Relaxed point defects in Sr2ZnWO6 (P21/c)

Each is one defect in a periodic cell, named by the atoms that it adds and removes. Nearby atoms may have rearranged, and its site needn't be the most stable one. Unless it was free, the lattice is the bulk crystal's, which may come from another functional.

One Zn vacancy (O48Sr16W8Zn7, charge +4), loosely relaxed in HSE06:
79
Lattice="0 -11.2128 0 5.6203 -5.6064 -7.9214 5.6327 -5.6064 7.9232" pbc="T T T"
Sr 5.714 -13.898 -6.034
O 5.584 -11.174 -5.85
Sr 5.603 -8.541 -5.851
O 6.837 -6.818 -4.526
O 6.807 -15.435 -4.343
O 7.002 -12.537 -4.006
O 7.014 -9.831 -3.989
Zn 2.816 -8.431 -3.969
O 4.294 -12.522 -3.907
W 5.651 -11.191 -3.94
O 4.348 -9.804 -3.896
O 4.307 -6.833 -3.939
Zn 2.82 -2.823 -3.936
W 5.689 -16.799 -3.712
O 4.321 -15.501 -3.583
Sr 5.712 -13.84 -2.112
Sr 8.46 -11.116 -2.058
O 6.173 -16.975 -2.005
O 5.726 -11.226 -2.032
Sr 2.867 -11.107 -1.98
Sr 2.691 -5.757 -2.02
Sr 8.703 -16.893 -1.852
O 2.699 -8.454 -1.914
Sr 5.597 -8.49 -1.921
O 8.239 -14.066 -1.839
O 2.51 -13.694 -1.849
O 8.315 -8.391 -1.8
O 4.312 -15.233 -0.399
O 9.749 -12.556 -0.442
O 4.17 -6.937 -0.319
O 10.036 -21.073 -0.235
O 9.815 -15.299 -0.06
W 2.981 -14.09 -0.072
O 9.787 -18.349 0.008
O 3.741 -12.392 0.004
Zn 5.618 -11.224 0.044
O 4.37 -9.579 -0.037
W 2.882 -8.378 0.019
Zn 0.037 -5.585 0.033
O 1.386 -3.84 0.037
W 8.297 -14.164 0.052
O 6.891 -12.887 0.138
O 7.318 -9.968 0.098
W 8.372 -8.42 0.106
O 1.528 -7 0.086
Zn 5.606 -5.697 0.131
O 1.673 -9.741 0.208
O 7.182 -15.57 0.275
O 10.734 -11.995 0.378
O 7.043 -7.227 0.358
O 10.276 -10.732 0.84
O 2.996 -14.098 1.811
O 8.73 -13.782 1.832
O 8.797 -19.91 1.913
O 3.076 -8.229 1.911
Sr 2.891 -11.103 2.048
O 5.273 -5.494 2.044
Sr 8.527 -16.893 2.091
Sr 8.167 -11.283 2.125
O 5.522 -11.198 2.11
Sr 5.56 -8.458 2.099
Sr 2.814 -5.663 2.086
Sr 5.604 -14.102 2.16
O 6.982 -7.002 3.569
O 7.078 -15.514 3.655
O 6.907 -12.615 3.934
W 5.7 -16.851 3.963
Zn 2.867 -14.048 3.966
W 5.579 -11.24 4.019
O 6.957 -9.906 3.974
Zn 2.848 -8.372 3.984
O 4.185 -12.529 4.055
O 4.232 -9.875 4.095
O 4.32 -6.936 4.139
O 4.391 -15.427 4.187
O 6.071 -16.864 5.741
O 5.695 -11.243 5.916
Sr 5.609 -8.401 5.902
Sr 5.748 -14.147 5.992

One Zn vacancy (O48Sr16W8Zn7, charge +3, atomic moments summing to 0.9 μB), loosely relaxed in HSE06:
79
Lattice="0 -11.2128 0 5.6203 -5.6064 -7.9214 5.6327 -5.6064 7.9232" pbc="T T T"
Zn 5.625 -11.24 -7.899
O 5.377 -6.33 -7.153
Sr 5.617 -14.1 -6.065
O 5.106 -5.495 -6.132
O 5.429 -11.203 -5.843
Sr 5.676 -8.686 -5.827
O 6.858 -6.94 -4.415
O 6.953 -15.523 -4.221
O 6.88 -12.698 -4.158
O 7.065 -9.986 -4.076
Zn 2.841 -8.449 -3.966
Zn 8.417 -8.415 -3.954
W 5.627 -11.269 -3.937
W 5.664 -16.852 -3.78
O 4.35 -15.485 -3.784
O 4.194 -12.529 -3.781
O 4.395 -9.83 -3.78
O 4.286 -6.905 -3.787
Sr 5.799 -13.914 -2.148
O 5.89 -11.349 -2.057
O 6.043 -16.898 -2.036
Sr 8.603 -16.899 -1.952
Sr 2.795 -11.133 -1.984
Sr 8.521 -11.066 -2.025
Sr 2.683 -5.782 -2.016
O 2.589 -8.452 -1.921
Sr 5.619 -8.443 -1.901
O 8.123 -8.2 -1.922
O 8.39 -13.766 -1.773
O 2.331 -2.456 -1.751
O 4.402 -15.214 -0.449
O 9.869 -20.719 -0.343
O 4.032 -6.928 -0.256
O 4.321 -9.629 -0.179
O 10.018 -15.034 -0.141
W 3.017 -14.15 -0.096
O 3.899 -12.481 -0.073
O 9.6 -18.076 -0.027
O 9.947 -12.177 0.033
Zn 5.637 -11.223 -0.01
O 7.22 -9.873 0.042
W 2.82 -8.462 -0.003
W 8.443 -8.414 -0.015
O 7.304 -15.572 0.133
W 8.37 -14.152 0.083
O 1.383 -7.177 0.14
Zn 5.594 -5.766 0.102
O 1.618 -4.183 0.078
O 1.68 -9.885 0.204
O 7.037 -12.817 0.263
O 6.956 -7.186 0.275
O 2.907 -13.961 1.766
O 8.671 -19.754 1.888
O 8.802 -13.882 1.88
O 3.118 -8.36 1.873
Sr 8.443 -17.023 2.042
Sr 2.907 -11.185 2.032
Sr 8.21 -11.195 2.039
Sr 5.632 -8.481 1.95
Sr 2.777 -5.767 2.013
O 5.269 -5.377 2.004
O 5.509 -11.105 2.084
Sr 5.582 -14.032 2.161
O 6.865 -7.011 3.597
O 7.067 -15.524 3.688
O 6.932 -12.575 3.84
W 5.637 -16.801 3.921
Zn 2.84 -8.389 3.905
Zn 8.419 -8.413 3.944
O 4.211 -12.501 3.971
W 5.603 -11.208 3.997
O 6.994 -9.886 3.995
O 4.196 -6.838 4.032
O 4.271 -9.832 4.149
O 4.372 -15.341 4.163
O 5.922 -16.886 5.731
Sr 5.53 -8.327 5.798
Sr 5.693 -14.079 5.947
O 5.713 -11.314 5.889

One Zn vacancy (O48Sr16W8Zn7, charge +2), loosely relaxed in HSE06:
79
Lattice="0 -11.2128 0 5.6203 -5.6064 -7.9214 5.6327 -5.6064 7.9232" pbc="T T T"
Zn 5.62 -11.234 -7.891
O 5.285 -6.491 -7.079
Sr 5.617 -14.199 -6.102
O 5.08 -5.522 -6.04
O 5.399 -11.195 -5.829
Sr 5.646 -8.682 -5.82
O 6.864 -6.965 -4.423
O 6.967 -15.544 -4.226
O 6.867 -12.723 -4.194
O 7.071 -10.004 -4.074
Zn 8.423 -8.427 -3.959
W 5.639 -11.287 -3.927
Zn 2.848 -8.464 -3.942
W 5.634 -5.663 -3.863
O 4.337 -15.488 -3.807
O 4.187 -12.528 -3.754
O 4.275 -6.947 -3.751
O 4.407 -9.849 -3.722
Sr 5.842 -13.957 -2.169
O 6.016 -16.898 -2.094
O 5.937 -11.392 -2.05
Sr 8.566 -16.847 -1.965
Sr 2.781 -11.129 -1.979
Sr 2.705 -5.751 -2.037
Sr 8.597 -11.089 -1.94
O 2.572 -8.437 -1.914
Sr 5.636 -8.413 -1.916
O 8.126 -8.178 -1.938
O 8.391 -13.783 -1.793
O 2.321 -2.476 -1.748
O 4.417 -15.186 -0.456
O 9.895 -20.647 -0.36
O 4.03 -6.902 -0.26
O 4.348 -9.602 -0.202
O 9.577 -18.022 -0.056
O 10.038 -15.034 -0.135
W 3.02 -14.141 -0.087
O 3.851 -12.448 -0.077
W 8.447 -19.589 -0.031
Zn 5.652 -11.216 -0.023
O 7.241 -9.855 0.039
W 2.831 -8.45 -0.002
O 7.321 -15.534 0.076
W 8.414 -14.101 0.097
O 9.711 -12.256 0.108
Zn 5.615 -5.727 0.069
O 1.638 -4.187 0.115
O 1.706 -9.882 0.206
O 1.378 -7.181 0.15
O 7.02 -12.817 0.281
O 6.942 -7.17 0.257
O 2.972 -13.975 1.781
O 8.675 -19.712 1.868
O 8.732 -14.037 1.936
Sr 5.654 -8.472 1.939
O 3.149 -8.358 1.87
Sr 8.439 -16.974 2.022
Sr 2.888 -11.203 2.019
Sr 8.253 -11.196 2.013
Sr 2.773 -5.766 2.024
O 5.287 -5.368 1.998
O 5.491 -11.092 2.078
Sr 5.634 -14.035 2.151
O 6.872 -7.001 3.587
O 7.057 -15.526 3.737
O 6.938 -12.562 3.832
W 5.63 -16.804 3.922
Zn 2.836 -8.393 3.902
Zn 8.431 -8.402 3.932
O 4.225 -12.486 3.99
W 5.615 -11.19 3.988
O 6.998 -9.868 3.958
O 4.192 -6.837 4.016
O 4.379 -15.337 4.171
O 4.286 -9.819 4.154
O 5.899 -16.913 5.734
Sr 5.511 -8.297 5.837
Sr 5.695 -14.03 5.912
O 5.748 -11.293 5.881

One Zn vacancy (O48Sr16W8Zn7, charge +1, atomic moments summing to 0.8 μB), loosely relaxed in HSE06:
79
Lattice="0 -11.2128 0 5.6203 -5.6064 -7.9214 5.6327 -5.6064 7.9232" pbc="T T T"
Sr 5.673 -14.245 -6.064
O 5.384 -11.128 -5.845
Sr 5.705 -8.548 -5.815
O 5.248 -5.46 -5.653
O 6.833 -12.696 -4.212
O 7.105 -10.005 -4.125
O 6.875 -6.986 -4.066
O 6.999 -15.497 -4.019
Zn 2.826 -14.028 -3.959
Zn 2.843 -8.443 -3.969
W 5.628 -11.241 -3.95
Zn 8.402 -8.404 -3.946
W 5.573 -5.596 -3.86
O 4.157 -12.448 -3.757
O 4.427 -9.771 -3.73
O 4.215 -6.901 -3.626
O 4.27 -15.413 -3.48
Sr 5.796 -13.96 -2.122
O 5.956 -11.323 -2.074
Sr 8.452 -16.875 -2.029
Sr 2.785 -11.098 -1.982
Sr 8.533 -11.043 -2.033
Sr 2.731 -5.709 -2.004
O 5.959 -16.813 -1.944
O 2.499 -8.462 -1.908
Sr 5.65 -8.301 -1.949
O 8.176 -8.347 -1.888
O 8.323 -13.916 -1.825
O 2.275 -2.421 -1.738
O 4.401 -15.086 -0.263
O 9.846 -12.42 -0.286
O 9.909 -20.746 -0.236
O 9.998 -15.13 -0.177
O 4.368 -9.554 -0.233
O 3.967 -6.896 -0.206
O 9.58 -18.076 -0.109
W 2.956 -14.065 -0.075
O 3.91 -12.427 -0.118
W 8.469 -19.642 0.015
Zn 11.242 -16.849 0.014
Zn 5.656 -11.203 -0.031
W 2.817 -8.464 -0.014
Zn 5.621 -5.741 0.024
W 8.42 -14.142 0.065
O 11.087 -12.52 0.123
O 1.686 -4.237 0.088
O 7.084 -12.796 0.224
O 1.738 -9.932 0.232
O 7.256 -9.895 0.155
O 1.329 -7.231 0.172
O 7.311 -15.537 0.263
O 6.956 -7.23 0.287
O 2.673 -13.707 1.732
O 8.75 -19.699 1.925
O 8.873 -13.822 1.862
Sr 5.631 -8.523 1.936
O 3.112 -8.393 1.889
Sr 8.472 -17.042 2.02
Sr 8.412 -11.24 1.999
Sr 2.754 -5.817 1.988
O 5.256 -5.439 1.964
Sr 5.632 -14.035 2.074
Sr 2.829 -11.179 2.091
O 5.44 -11.15 2.058
O 7.093 -15.531 3.554
O 6.841 -7.028 3.618
O 6.936 -12.6 3.769
W 5.64 -16.784 3.866
O 7.005 -9.899 3.908
Zn 2.815 -8.396 3.936
O 4.372 -15.299 4.035
O 4.216 -12.505 4.017
W 5.628 -11.228 3.956
O 4.307 -9.839 4.121
O 4.182 -6.811 4.076
O 5.936 -16.688 5.66
O 5.792 -11.312 5.85
Sr 5.515 -8.362 5.751
Sr 5.617 -14.05 5.944

One Zn vacancy (O48Sr16W8Zn7), loosely relaxed in HSE06:
79
Lattice="0 -11.2128 0 5.6203 -5.6064 -7.9214 5.6327 -5.6064 7.9232" pbc="T T T"
Sr 5.635 -14.316 -5.964
Sr 5.621 -8.315 -6.004
O 5.397 -11.085 -5.897
O 5.194 -5.649 -5.654
O 6.837 -12.662 -4.284
O 7.073 -9.925 -4.169
O 7.049 -15.602 -4.074
O 6.855 -7.066 -4.117
Zn 2.828 -13.978 -3.974
Zn 8.409 -14.003 -3.959
W 5.636 -11.192 -3.998
Zn 2.833 -8.418 -3.952
W 5.596 -5.635 -3.865
O 4.194 -12.42 -3.802
O 4.386 -9.766 -3.754
O 4.4 -15.351 -3.611
O 4.157 -6.88 -3.514
Sr 2.734 -11.201 -2.053
O 6.007 -11.247 -2.125
Sr 5.756 -8.383 -2.051
Sr 2.81 -5.34 -2.064
O 5.931 -16.889 -1.962
Sr 8.445 -16.678 -1.956
Sr 5.695 -13.868 -2.027
O 8.16 -14.025 -1.903
Sr 8.619 -11.082 -1.946
O 8.209 -8.432 -1.881
O 2.465 -2.684 -1.891
O 2.358 -8.74 -1.774
O 4.274 -15.175 -0.31
O 4.075 -12.489 -0.26
O 9.929 -20.717 -0.172
O 9.546 -18.047 -0.166
O 9.904 -15.184 -0.207
O 9.58 -12.542 -0.19
O 4.353 -9.503 -0.242
O 3.852 -6.783 -0.209
W 2.918 -8.292 -0.056
W 8.466 -19.614 0.026
Zn 5.756 -16.811 0.024
Zn 11.192 -16.782 0.009
W 2.939 -13.955 -0.021
W 8.442 -13.97 0.007
Zn 5.665 -11.183 -0.038
O 1.656 -11.065 0.145
O 7.263 -15.494 0.234
O 6.913 -12.832 0.198
O 7.262 -9.908 0.191
O 1.233 -7.454 0.182
O 6.891 -7.276 0.242
O 1.535 -4.019 0.202
O 1.449 -12.507 0.262
O 2.906 -8.709 1.765
O 8.742 -19.613 1.918
O 3.174 -13.938 1.862
O 8.715 -13.926 1.914
Sr 8.416 -11.294 1.928
Sr 8.48 -16.891 1.966
Sr 5.726 -14.098 2.014
Sr 5.667 -8.552 2.025
O 5.252 -5.502 1.953
O 5.405 -11.194 2.119
Sr 2.759 -5.554 2.051
Sr 2.869 -11.319 2.155
O 6.858 -7.041 3.617
O 7.065 -15.594 3.669
O 7.125 -9.991 3.798
O 6.874 -12.68 3.853
O 4.123 -6.859 3.932
W 5.618 -5.613 3.866
Zn 2.837 -14.003 3.974
W 5.659 -11.207 4.015
O 4.385 -15.348 4.084
O 4.194 -12.412 4.216
O 4.438 -9.745 4.188
O 5.781 -16.923 5.681
Sr 5.547 -13.956 5.944
O 5.946 -11.23 5.915
Sr 5.578 -8.207 6.026

One Zn vacancy (O48Sr16W8Zn7, charge -2), relaxed in HSE06:
79
Lattice="0 -11.2128 0 5.6203 -5.6064 -7.9214 5.6327 -5.6064 7.9232" pbc="T T T"
Sr 5.66 -14.3 -6.058
Sr 5.615 -8.487 -5.948
O 5.302 -11.115 -5.845
O 5.266 -5.597 -5.766
O 7.13 -15.652 -4.206
O 6.756 -12.734 -4.246
O 7.115 -10.038 -4.171
O 6.818 -7.115 -4.186
W 5.622 -11.227 -3.963
Zn 2.812 -8.411 -3.962
W 5.621 -5.612 -3.96
Zn 2.812 -2.804 -3.962
O 4.45 -15.331 -3.688
O 4.114 -12.378 -3.712
O 4.444 -9.726 -3.711
O 4.149 -6.824 -3.681
O 5.963 -16.874 -2.057
O 5.978 -11.282 -2.079
Sr 8.453 -16.704 -1.986
Sr 5.598 -13.899 -1.964
Sr 8.522 -11.022 -1.954
Sr 5.604 -8.266 -1.97
Sr 2.836 -5.491 -1.978
O 8.078 -14.125 -1.905
Sr 2.796 -11.083 -1.932
O 2.505 -8.465 -1.885
O 8.104 -8.403 -1.885
O 2.484 -2.85 -1.904
O 9.906 -20.705 -0.254
O 4.316 -15.217 -0.254
O 9.491 -12.537 -0.281
O 9.587 -18.063 -0.196
O 9.935 -15.18 -0.227
O 3.985 -12.53 -0.234
O 4.362 -9.566 -0.231
O 4.004 -6.899 -0.244
W 8.453 -19.603 0.007
W 8.424 -14.012 -0.014
Zn 5.628 -11.214 -0.001
W 2.832 -8.415 0.014
Zn 0.001 -5.608 -0.001
Zn 5.628 -5.607 -0.001
W 2.802 -2.823 -0.007
O 7.251 -15.527 0.243
O 6.893 -12.861 0.232
O 7.271 -9.897 0.234
O 1.32 -7.247 0.227
O 1.667 -4.363 0.198
O 1.764 -9.889 0.281
O 6.938 -7.21 0.254
O 1.35 -1.72 0.254
O 8.771 -19.577 1.904
O 3.151 -14.023 1.886
O 8.75 -13.963 1.885
Sr 8.46 -11.345 1.933
O 3.178 -8.302 1.906
Sr 8.418 -16.936 1.978
Sr 5.65 -14.161 1.971
Sr 2.734 -11.405 1.954
Sr 5.658 -8.528 1.964
Sr 2.803 -5.724 1.986
O 5.277 -11.145 2.08
O 5.292 -5.553 2.056
O 7.106 -15.602 3.681
O 6.811 -12.7 3.711
O 7.141 -10.049 3.712
O 6.804 -7.096 3.689
W 5.633 -16.814 3.958
W 5.633 -11.201 3.964
Zn 2.818 -8.411 3.961
Zn 2.817 -2.804 3.96
O 4.437 -15.311 4.186
O 4.14 -12.388 4.17
O 4.5 -9.693 4.245
O 4.125 -6.775 4.206
O 5.988 -16.829 5.765
O 5.953 -11.313 5.846
Sr 5.641 -13.939 5.947
Sr 5.595 -8.127 6.059

One Zn vacancy (O48Sr16W8Zn7, charge -1, atomic moments summing to 0.8 μB), loosely relaxed in HSE06:
79
Lattice="0 -11.2128 0 5.6203 -5.6064 -7.9214 5.6327 -5.6064 7.9232" pbc="T T T"
Sr 5.652 -14.258 -5.994
Sr 5.619 -8.437 -5.972
O 5.343 -11.106 -5.85
O 5.237 -5.64 -5.725
O 6.797 -12.705 -4.245
O 6.821 -7.121 -4.162
O 7.1 -15.658 -4.137
O 7.095 -10.001 -4.137
Zn 2.816 -14.008 -3.967
W 5.625 -11.217 -3.965
Zn 8.423 -14.025 -3.931
W 5.606 -5.627 -3.93
O 4.432 -15.346 -3.665
O 4.143 -12.405 -3.746
O 4.406 -9.754 -3.709
O 4.139 -6.857 -3.599
O 5.969 -11.282 -2.081
O 5.949 -16.909 -2.022
Sr 8.449 -16.702 -1.97
Sr 5.617 -13.899 -1.965
Sr 2.813 -11.173 -1.97
Sr 8.542 -11.052 -1.961
Sr 5.717 -8.321 -2.026
Sr 2.826 -5.386 -2.017
O 8.098 -14.108 -1.901
O 2.367 -8.616 -1.866
O 8.188 -8.406 -1.89
O 2.498 -2.793 -1.907
O 4.317 -15.21 -0.267
O 9.529 -12.538 -0.278
O 4.316 -9.543 -0.303
O 9.922 -20.716 -0.204
O 9.59 -18.062 -0.175
O 9.946 -15.178 -0.217
O 4.019 -12.526 -0.204
O 3.969 -6.878 -0.222
W 2.861 -8.331 -0.099
W 8.464 -19.611 0.021
Zn 5.677 -16.786 0
W 2.814 -14.012 0
W 8.442 -13.996 -0.011
Zn 5.634 -11.208 -0.009
O 7.272 -15.52 0.244
O 6.916 -12.85 0.225
O 7.258 -9.893 0.197
O 1.33 -7.24 0.184
O 6.929 -7.232 0.234
O 1.667 -4.333 0.174
O 1.387 -1.663 0.253
O 1.739 -9.863 0.523
O 3.042 -8.524 1.845
O 8.749 -19.589 1.913
O 3.147 -14.049 1.892
O 8.759 -13.943 1.89
Sr 8.448 -11.324 1.916
Sr 8.447 -16.927 1.962
Sr 5.661 -14.152 1.955
Sr 5.654 -8.524 1.98
Sr 2.782 -5.653 2.019
O 5.278 -5.581 2.021
Sr 2.788 -11.43 2.057
O 5.32 -11.137 2.071
O 7.092 -15.606 3.632
O 6.814 -12.703 3.737
O 7.146 -10.038 3.731
O 6.821 -7.09 3.681
W 5.643 -16.815 3.928
Zn 8.445 -14.019 3.929
Zn 2.825 -14.02 3.959
W 5.644 -11.194 3.964
O 4.418 -15.34 4.15
O 4.13 -6.814 4.128
O 4.147 -12.391 4.154
O 4.482 -9.703 4.213
O 5.967 -16.828 5.744
O 5.938 -11.286 5.845
Sr 5.529 -13.91 5.919
Sr 5.598 -8.138 6.042
Zn 5.632 -11.192 7.917

One interstitial W atom (O48Sr16W9Zn8, charge +4), loosely relaxed in r2SCAN:
81
Lattice="0 -11.2128 0 5.6203 -5.6064 -7.9214 5.6327 -5.6064 7.9232" pbc="T T T"
W 6.513 -11.364 -6.5
Sr 5.524 -14.414 -6.006
Sr 5.462 -8.287 -5.958
O 5.476 -5.677 -5.895
O 4.868 -10.809 -5.722
O 6.576 -12.514 -4.844
O 6.941 -10.063 -4.618
O 6.935 -15.494 -4.043
Zn 2.85 -14.038 -4.014
O 6.928 -6.992 -4.034
W 5.57 -5.635 -3.974
Zn 2.803 -8.375 -3.937
O 4.213 -6.976 -3.927
O 4.243 -4.259 -3.932
W 5.508 -11.136 -3.777
O 4.276 -12.506 -3.571
O 4.338 -9.759 -3.44
Sr 8.254 -16.739 -2.178
O 6.205 -11.228 -2.114
O 5.625 -5.642 -2.072
Sr 5.637 -14.079 -1.974
O 8.138 -13.702 -2.033
Sr 8.686 -11.175 -1.992
O 8.07 -8.695 -1.979
Sr 2.892 -5.607 -1.953
Sr 2.746 -11.122 -1.928
Sr 5.63 -8.239 -1.943
O 2.572 -8.19 -1.754
O 2.601 -3.064 -1.78
O 9.445 -18.166 -0.506
Zn 10.686 -16.758 -0.521
O 9.867 -15.072 -0.429
O 4.067 -12.493 -0.297
O 4.344 -9.656 -0.265
O 9.921 -20.827 -0.2
O 7.232 -15.492 -0.179
W 8.368 -13.944 -0.094
W 8.382 -8.479 -0.082
Zn 5.683 -16.818 -0.03
O 4.321 -15.246 -0.004
W 2.959 -13.898 0.032
O 9.591 -12.488 -0.022
Zn 5.706 -11.206 0.038
Zn 0.006 -0.045 0.002
O 1.626 -9.897 0.118
W 2.953 -8.503 0.073
O 6.879 -7.26 0.064
O 4.019 -6.926 0.099
O 6.856 -12.827 0.158
O 1.36 -1.699 0.154
O 7.213 -9.916 0.271
O 1.271 -7.238 0.401
O 1.666 -4.417 0.482
O 8.708 -19.47 1.803
Sr 8.246 -16.899 1.76
O 8.511 -14.159 1.813
O 3.156 -13.884 1.933
Sr 8.414 -11.274 2.016
O 5.294 -11.211 2.049
O 3.079 -8.615 1.955
Sr 5.696 -8.432 2.014
O 5.85 -16.677 2.106
Sr 5.772 -14.005 2.066
Sr 2.765 -11.247 2.094
Sr 3.524 -5.328 2.132
O 6.958 -12.571 3.725
O 6.97 -9.844 3.688
O 7.098 -18.197 3.927
W 5.627 -11.196 3.92
Zn 2.879 -8.383 3.934
O 4.367 -6.881 3.929
Zn 2.845 -14.003 3.978
W 5.824 -16.814 4.053
O 7.139 -15.471 4.103
O 4.453 -15.425 4.119
O 4.265 -12.511 4.217
O 4.303 -9.847 4.22
O 6.07 -11.21 5.806
Sr 5.729 -8.395 5.838
O 5.817 -16.961 5.936
Sr 5.661 -13.927 5.929

One interstitial W atom (O48Sr16W9Zn8, charge +2), loosely relaxed in r2SCAN:
81
Lattice="0 -11.2128 0 5.6203 -5.6064 -7.9214 5.6327 -5.6064 7.9232" pbc="T T T"
Sr 5.346 -14.516 -5.981
O 5.207 -11.079 -5.964
Sr 5.68 -8.551 -5.971
O 5.334 -5.852 -5.876
W 6.882 -12.066 -5.604
O 7.156 -10.295 -4.468
O 7.041 -15.73 -4.198
O 6.79 -7.225 -4
W 5.587 -5.743 -3.968
O 4.347 -15.454 -3.917
W 5.433 -11.261 -3.872
O 4.4 -9.653 -3.816
O 6.94 -12.736 -3.735
O 4.106 -12.512 -3.673
O 4.102 -6.9 -3.686
O 5.761 -16.792 -2.067
Sr 8.346 -11.236 -2.091
Sr 8.328 -16.813 -2.023
O 8.332 -14.27 -1.97
Sr 5.655 -14.095 -1.999
O 5.797 -10.944 -2.007
O 8.189 -8.683 -1.986
Sr 2.82 -5.554 -1.982
Sr 2.785 -11.069 -1.936
Sr 5.574 -8.387 -1.937
O 2.635 -3.015 -1.912
O 2.46 -8.324 -1.701
O 9.568 -18.2 -0.355
O 9.678 -12.559 -0.357
O 4.019 -12.476 -0.301
Zn 11.114 -16.805 -0.162
O 9.819 -20.921 -0.084
Zn 5.712 -16.807 -0.05
O 10.006 -15.184 -0.121
O 4.416 -15.138 -0.065
W 2.825 -13.96 -0.068
W 8.502 -14.026 -0.079
O 7.011 -12.809 -0.082
W 8.368 -8.456 -0.078
O 6.903 -7.224 -0.064
Zn 5.646 -11.263 -0.019
Zn 11.22 -11.283 -0.021
O 3.915 -6.844 -0.002
O 1.349 -1.573 0.015
O 7.29 -15.504 0.116
W 2.746 -8.342 0.116
O 7.114 -9.858 0.247
O 4.172 -9.51 0.233
O 1.72 -4.271 0.271
O 1.548 -9.804 0.372
O 1.053 -7.128 0.406
O 8.554 -19.463 1.841
O 8.618 -13.881 1.829
Sr 8.382 -16.888 1.911
Sr 5.842 -13.997 1.924
O 3.1 -13.806 1.882
Sr 8.395 -11.319 1.915
Sr 3.548 -5.036 1.9
O 5.478 -11.477 2.017
Sr 2.891 -11.297 1.985
Sr 5.753 -8.377 2.025
O 5.815 -16.941 2.086
O 2.618 -7.945 2.104
O 7.082 -10 3.654
O 4.424 -9.752 3.809
O 7.262 -15.597 3.851
O 4.553 -15.298 3.935
Zn 2.868 -13.998 3.929
Zn 8.463 -14.007 3.898
O 6.856 -12.715 3.912
W 5.649 -11.242 3.91
Zn 8.436 -8.488 3.945
W 5.778 -16.811 4.048
Zn 2.88 -8.52 4.006
O 6.952 -7.087 4.069
O 4.149 -12.398 4.229
O 4.302 -6.78 4.16
O 5.886 -11.055 5.814
O 5.911 -16.59 5.92
Sr 5.521 -13.965 5.921
Sr 5.626 -8.406 5.886

One interstitial W atom (O48Sr16W9Zn8), loosely relaxed in r2SCAN:
81
Lattice="0 -11.2128 0 5.6203 -5.6064 -7.9214 5.6327 -5.6064 7.9232" pbc="T T T"
Sr 5.513 -14.34 -5.958
W 6.43 -11.405 -6.029
Sr 5.634 -8.179 -5.978
O 5.327 -5.659 -5.881
O 4.814 -10.286 -5.562
O 6.714 -12.709 -4.469
O 7.041 -10.081 -4.408
O 7.056 -15.608 -4.182
O 6.884 -7.044 -4.083
W 5.609 -5.614 -3.957
W 5.34 -11.179 -3.896
Zn 2.867 -8.443 -3.894
Zn 2.802 -2.872 -3.937
O 4.382 -15.364 -3.842
O 4.176 -6.883 -3.807
O 4.004 -12.48 -3.662
O 4.234 -9.729 -3.226
O 5.785 -16.813 -2.072
Sr 8.358 -16.621 -2.148
O 8.098 -13.886 -2.052
O 6.013 -11.358 -2.071
Sr 8.42 -11.228 -2.137
Sr 5.573 -13.916 -1.973
O 8.112 -8.743 -2.015
Sr 2.89 -5.641 -1.954
Sr 5.638 -8.328 -1.934
Sr 2.781 -11.096 -1.826
O 2.523 -3.105 -1.833
O 2.431 -8.229 -1.704
O 9.491 -18.213 -0.582
O 9.823 -15.208 -0.472
Zn 10.881 -16.852 -0.284
O 9.683 -12.544 -0.275
O 9.94 -20.841 -0.185
O 4.019 -12.596 -0.242
O 4.289 -9.663 -0.202
Zn 5.729 -16.835 -0.051
O 4.304 -15.28 -0.074
W 8.42 -13.973 -0.097
Zn 5.631 -11.225 -0.081
W 8.409 -8.488 -0.109
O 7.248 -15.486 0.015
O 6.933 -7.274 0.023
O 4.088 -6.937 -0.018
W 2.796 -2.837 0.03
O 6.933 -12.796 0.108
W 2.886 -8.428 0.144
O 1.367 -1.561 0.083
O 1.589 -9.861 0.243
O 7.212 -9.939 0.215
O 1.573 -4.249 0.562
O 1.522 -7.203 0.737
O 8.679 -19.499 1.792
Sr 8.379 -16.939 1.829
O 8.637 -13.934 1.78
O 3.177 -13.847 1.946
O 5.829 -16.871 2.043
Sr 5.742 -13.987 1.959
Sr 2.877 -11.269 1.999
Sr 8.384 -11.35 1.959
O 3.313 -8.68 2.004
Sr 5.761 -8.516 1.985
Sr 3.508 -5.278 1.973
O 5.398 -11.278 2.065
O 7.129 -10.02 3.691
O 6.906 -12.733 3.777
O 7.246 -15.633 3.859
Zn 2.769 -8.286 3.858
O 6.877 -7.179 3.935
Zn 2.797 -2.834 3.934
W 5.807 -16.836 3.996
O 4.542 -15.356 3.956
W 5.662 -11.239 3.966
O 4.234 -6.764 4.002
O 4.207 -12.453 4.22
O 4.474 -9.798 4.232
O 5.884 -16.781 5.877
Sr 5.594 -13.977 5.859
O 6.067 -11.297 5.855
Sr 5.637 -8.318 5.91
Zn 5.625 -16.805 7.899
